Relaxed surfaces of AgSbGe2Te4 (R3m)

Miller indices refer to the conventional cell with roughly a = 4.2 Å, c = 42.3 Å. A slab's termination, or an adsorbate's site, needn't be the most stable one. Unless it was free, the lattice is the bulk crystal's, which may come from another functional.

A (01-18) slab (4 Ag, 8 Ge, 4 Sb and 16 Te atoms), relaxed in r2SCAN+rVV10 with the first 16 atoms held:
32
Lattice="4.2375 0 0 0 17.1057 0 0 0 23.6418" pbc="T T F"
Te 2.119 10.798 10.21
Te 2.119 2.35 10.283
Te 2.119 6.588 10.257
Ag 0 8.748 10.272
Sb 0 13.04 10.283
Te 2.119 15.236 10.323
Ge 0 0.411 10.422
Ge 0 4.638 10.388
Te 0 8.699 13.22
Te 0 0.25 13.293
Te 0 4.489 13.266
Ag 2.119 6.649 13.282
Sb 2.119 10.941 13.292
Te 0 13.137 13.333
Ge 2.119 2.539 13.398
Ge 2.119 15.417 13.432
Te 0 8.759 7.345
Ag 2.119 10.899 7.319
Te 0 0.271 7.421
Te 0 4.47 7.38
Te 0 12.88 7.36
Ge 2.119 2.686 7.534
Ge 2.119 6.877 7.484
Sb 2.119 15.346 7.45
Ge 0 0.491 16.078
Ag 0 4.561 16.145
Ge 0 13.249 16.092
Te 2.119 2.394 16.235
Te 2.119 6.538 16.208
Sb 0 8.727 16.157
Te 2.119 15.212 16.211
Te 2.119 10.964 16.312

A (11-20) slab (5 Ag, 10 Ge, 5 Sb and 20 Te atoms), relaxed in r2SCAN+rVV10 with the first 8 atoms held:
40
Lattice="7.3395 0 0 2.4465 14.0299 0 0 0 22.8749" pbc="T T F"
Ag 7.34 0.049 11.437
Te 4.893 1.695 11.437
Sb 2.447 3.576 11.437
Te 7.34 5.4 11.437
Ge 4.893 7.327 11.437
Te 2.447 8.838 11.437
Ge 7.34 10.775 11.437
Te 4.893 12.299 11.437
Te 4.656 12.146 7.14
Te 7.42 5.313 7.174
Te 2.388 8.786 7.245
Te 5.123 1.44 7.287
Sb 2.316 3.712 7.265
Ge 4.632 7.355 7.269
Ge 7.034 10.865 7.465
Ag 2.545 13.99 7.475
Ag 6.018 13.826 9.086
Sb 6.119 3.341 9.205
Te 3.742 5.403 9.152
Ge 8.469 7.138 9.201
Te 6.074 8.78 9.219
Ge 3.495 10.548 9.179
Te 1.399 1.785 9.354
Te 8.547 12.175 9.403
Te 1.399 1.785 13.52
Te 8.547 12.175 13.472
Sb 6.119 3.341 13.67
Te 3.742 5.403 13.723
Ge 8.469 7.138 13.674
Te 6.074 8.78 13.656
Ge 3.495 10.548 13.696
Ag 6.018 13.826 13.789
Ge 7.034 10.865 15.41
Ag 2.545 13.99 15.4
Te 5.123 1.44 15.588
Sb 2.316 3.712 15.61
Ge 4.632 7.355 15.606
Te 2.388 8.786 15.63
Te 7.42 5.313 15.701
Te 4.656 12.146 15.735

A (01-18) slab (4 Ag, 8 Ge, 4 Sb and 16 Te atoms), relaxed in r2SCAN+rVV10 with the first 8 atoms held:
32
Lattice="4.2375 0 0 0 17.1057 0 0 0 26.4054" pbc="T T F"
Te 2.119 6.599 13.008
Te 2.119 2.39 13.054
Ag 0 4.55 13.07
Sb 0 8.842 13.08
Te 2.119 11.038 13.121
Te 2.119 15.257 13.081
Ge 0 0.44 13.186
Ge 0 13.318 13.22
Ge 0 2.802 8.786
Te 0 8.818 9.917
Te 0 0.018 10.002
Ag 2.119 6.871 10.074
Te 0 13.215 10.121
Te 0 4.995 10.206
Ge 2.119 2.196 10.293
Sb 2.119 11.03 10.275
Ge 2.119 15.221 10.393
Te 0 0.471 15.96
Te 0 4.498 16.081
Sb 2.119 6.836 16.134
Te 0 8.998 16.087
Te 0 13.315 16.156
Ge 2.119 15.639 16.392
Ge 2.119 11.366 16.494
Ag 2.119 2.469 16.661
Sb 0 4.639 18.982
Ge 0 13.293 18.952
Te 2.119 6.75 19.098
Te 2.119 15.628 19.094
Ag 0 0.465 19.179
Te 2.119 11.368 19.165
Te 2.119 2.351 19.48

A (0 1 -1 11) slab (4 Ag, 8 Ge, 4 Sb and 16 Te atoms), relaxed in r2SCAN+rVV10 with the first 12 atoms held:
32
Lattice="4.2375 0 0 2.1187 19.4395 0 0 0 24.5362" pbc="T T F"
Ag 2.119 9.315 10.37
Te 4.237 11.349 10.626
Sb 2.119 13.553 11.045
Te 4.237 15.716 11.425
Ge 2.119 17.954 11.876
Te 2.119 0.451 12.039
Ge 4.237 2.696 12.497
Te 2.119 4.643 12.669
Ag 4.237 6.774 13.019
Te 2.119 8.809 13.275
Sb 4.237 11.013 13.694
Te 2.119 13.176 14.074
Ge 4.236 7.765 7.365
Te 2.116 9.594 7.5
Ag 4.239 11.991 7.85
Te 2.12 13.851 8.088
Sb 4.239 16.281 8.605
Te 2.12 18.302 8.769
Ge 2.119 1.156 9.329
Te 4.238 2.945 9.422
Ge 2.119 5.15 9.963
Te 4.237 7.123 10.102
Ge 4.236 15.53 14.63
Te 2.118 17.4 14.696
Ge 2.117 0.34 14.873
Te 4.235 2.181 15.308
Ag 2.119 4.29 15.643
Te 4.238 6.173 15.862
Sb 2.119 8.41 16.183
Te 4.237 10.514 16.634
Ge 2.117 13.034 16.86
Te 4.236 14.848 17.265

A (01-15) slab (8 Ag, 16 Ge, 8 Sb and 32 Te atoms), relaxed in r2SCAN+rVV10 with the first 26 atoms held:
64
Lattice="8.4749 0 0 2.1187 15.3051 0 0 0 27.856" pbc="T T F"
Te 4.237 3.213 11.423
Te 8.475 3.213 11.423
Ge 2.119 1.339 11.941
Ge 6.356 1.339 11.941
Te 2.119 14.389 12.292
Te 6.356 14.389 12.292
Sb 4.237 12.228 12.685
Sb 8.475 12.228 12.685
Te 2.119 10.015 13.054
Te 6.356 10.015 13.054
Ag 4.237 8.018 13.518
Ag 8.475 8.018 13.518
Te 2.119 5.897 13.928
Te 6.356 5.897 13.928
Ge 4.237 4.011 14.44
Ge 8.475 4.011 14.44
Te 2.119 1.746 14.787
Te 6.356 1.746 14.787
Ge 2.119 15.178 15.305
Ge 6.356 15.178 15.305
Te 4.237 12.923 15.656
Te 8.475 12.923 15.656
Sb 2.119 10.762 16.049
Sb 6.356 10.762 16.049
Te 4.237 8.549 16.418
Te 8.475 8.549 16.418
Te 6.374 8.812 7.34
Ge 8.129 6.84 7.878
Ge 4.605 6.861 7.871
Te 6.364 4.665 7.995
Te 2.12 4.653 8.104
Ge 4.105 2.831 8.72
Ge 8.576 2.893 8.708
Te 2.134 0.593 8.892
Te 6.352 0.594 8.968
Sb 6.366 13.952 9.418
Sb 2.084 13.864 9.462
Te 8.544 11.526 9.841
Te 4.204 11.535 9.852
Ag 6.36 9.651 10.05
Ag 2.135 9.533 10.164
Te 4.211 7.38 10.556
Te 8.5 7.375 10.565
Ge 2.126 5.487 10.861
Ge 6.357 5.471 11.152
Ag 2.115 6.439 16.829
Te 4.287 4.399 17.143
Te 8.415 4.422 17.15
Ge 6.352 2.603 17.466
Ag 6.292 6.638 17.519
Te 0.053 0.286 18.049
Ge 1.976 2.55 17.961
Te 4.198 0.262 18.074
Ge 4.255 13.72 18.323
Ge 8.231 13.535 18.368
Te 6.397 11.468 18.951
Te 2.09 11.149 19.115
Sb 4.114 9.038 19.282
Sb 8.487 9.081 19.278
Te 2.108 7.028 19.652
Ag 4.17 4.863 20.194
Ag 8.453 4.9 20.255
Te 6.319 6.579 20.315
Te 2.048 3.161 20.582

A (11-26) slab (6 Ag, 12 Ge, 6 Sb and 24 Te atoms), relaxed in r2SCAN+rVV10 with the first 20 atoms held:
48
Lattice="7.3395 0 0 2.4465 14.6559 0 0 0 27.0437" pbc="T T F"
Sb 6.116 1.585 11.203
Ge 7.34 9.089 11.256
Te 3.67 3.332 11.731
Te 4.893 10.549 11.697
Ag 2.447 12.253 12.212
Ge 1.223 5.176 12.288
Te 6.116 6.623 12.725
Te 7.34 13.828 12.688
Sb 2.447 0.973 13.232
Ge 3.67 8.477 13.285
Te 8.563 9.936 13.725
Te 7.34 2.719 13.759
Ag 6.116 11.64 14.24
Ge 4.893 4.564 14.316
Te 3.67 13.216 14.716
Te 2.447 6.01 14.753
Sb 6.116 0.36 15.26
Ge 7.34 7.864 15.313
Te 3.67 2.107 15.787
Te 4.893 9.323 15.754
Ge 7.334 9.808 7.31
Te 5.09 11.26 7.438
Te 5.148 0.884 8.44
Ge 1.275 6.178 8.466
Te 6.284 7.537 8.54
Ag 5.974 13.381 8.814
Sb 2.504 2.361 9.276
Ge 3.96 9.583 9.281
Te 8.77 10.791 9.478
Te 7.406 4.005 9.69
Ag 8.643 13.429 9.855
Ge 4.946 5.765 10.415
Te 3.934 14.597 10.488
Te 2.49 7.166 10.752
Ge 1.094 4.012 16.307
Te 6.107 5.45 16.642
Te 7.574 12.613 16.794
Ag 2.604 10.766 17.221
Ge 3.212 6.978 17.306
Sb 4.856 14.159 17.48
Te 8.331 8.583 17.785
Te 7.403 1.334 17.905
Ag 6.126 10.426 18.125
Ge 4.518 3.169 18.204
Te 2.329 4.705 18.708
Te 4.119 11.99 19.174
Sb 8.381 13.945 19.225
Te 3.69 0.917 19.762

A (12-38) slab (8 Ag, 16 Ge, 8 Sb and 32 Te atoms), relaxed in r2SCAN+rVV10 with the first 32 atoms held:
64
Lattice="11.2113 0 0 3.2032 14.5093 0 0 0 23.883" pbc="T T F"
Sb 8.809 1.925 9.915
Te 6.406 3.807 9.933
Te 12.813 7.367 9.915
Te 8.008 10.95 9.903
Ag 5.606 12.789 9.91
Te 3.203 14.498 9.882
Ge 4.004 5.788 9.977
Ge 10.41 9.358 9.962
Te 4.004 10.596 11.244
Te 10.41 14.145 11.224
Sb 4.805 1.572 11.256
Te 2.402 3.454 11.274
Ge 11.211 5.435 11.318
Te 8.809 7.014 11.256
Ge 6.406 9.004 11.303
Ag 12.813 12.436 11.251
Sb 0.801 1.218 12.597
Te 9.61 3.1 12.615
Te 4.805 6.66 12.597
Ge 2.402 8.651 12.644
Te 11.211 10.243 12.586
Ag 8.809 12.082 12.592
Te 6.406 13.791 12.565
Ge 7.207 5.081 12.659
Sb 8.008 0.865 13.938
Te 12.012 6.306 13.939
Te 7.207 9.889 13.927
Ag 4.805 11.728 13.934
Te 13.614 13.437 13.906
Te 5.606 2.747 13.956
Ge 3.203 4.728 14.001
Ge 9.61 8.297 13.985
Te 8.53 1.015 7.142
Te 3.29 4.551 7.322
Te 9.608 8.116 7.342
Sb 5.503 2.758 7.421
Te 4.713 11.776 7.407
Ag 13.503 13.412 7.385
Ge 11.76 6.507 7.501
Ge 6.907 10.014 7.556
Ag 10.054 13.669 8.364
Te 4.245 0.418 8.476
Te 10.481 4.296 8.55
Te 5.599 7.776 8.528
Sb 1.586 2.591 8.621
Ge 8.011 6.375 8.668
Ge 3.143 9.912 8.68
Te 11.917 11.318 8.683
Ge 5.389 7.761 15.101
Ge 10.172 3.993 15.195
Te 7.984 5.876 15.246
Ag 12.01 11.338 15.176
Te 9.714 13.136 15.192
Sb 3.97 0.091 15.326
Te 3.159 9.44 15.285
Te 1.58 2.22 15.422
Ge 6.26 4.051 16.319
Ge 12.618 7.601 16.336
Ag 8.106 10.993 16.416
Sb 11.089 0.244 16.466
Te 4.001 5.546 16.491
Te 10.457 9.345 16.478
Te 8.8 1.95 16.626
Te 5.777 12.512 16.574
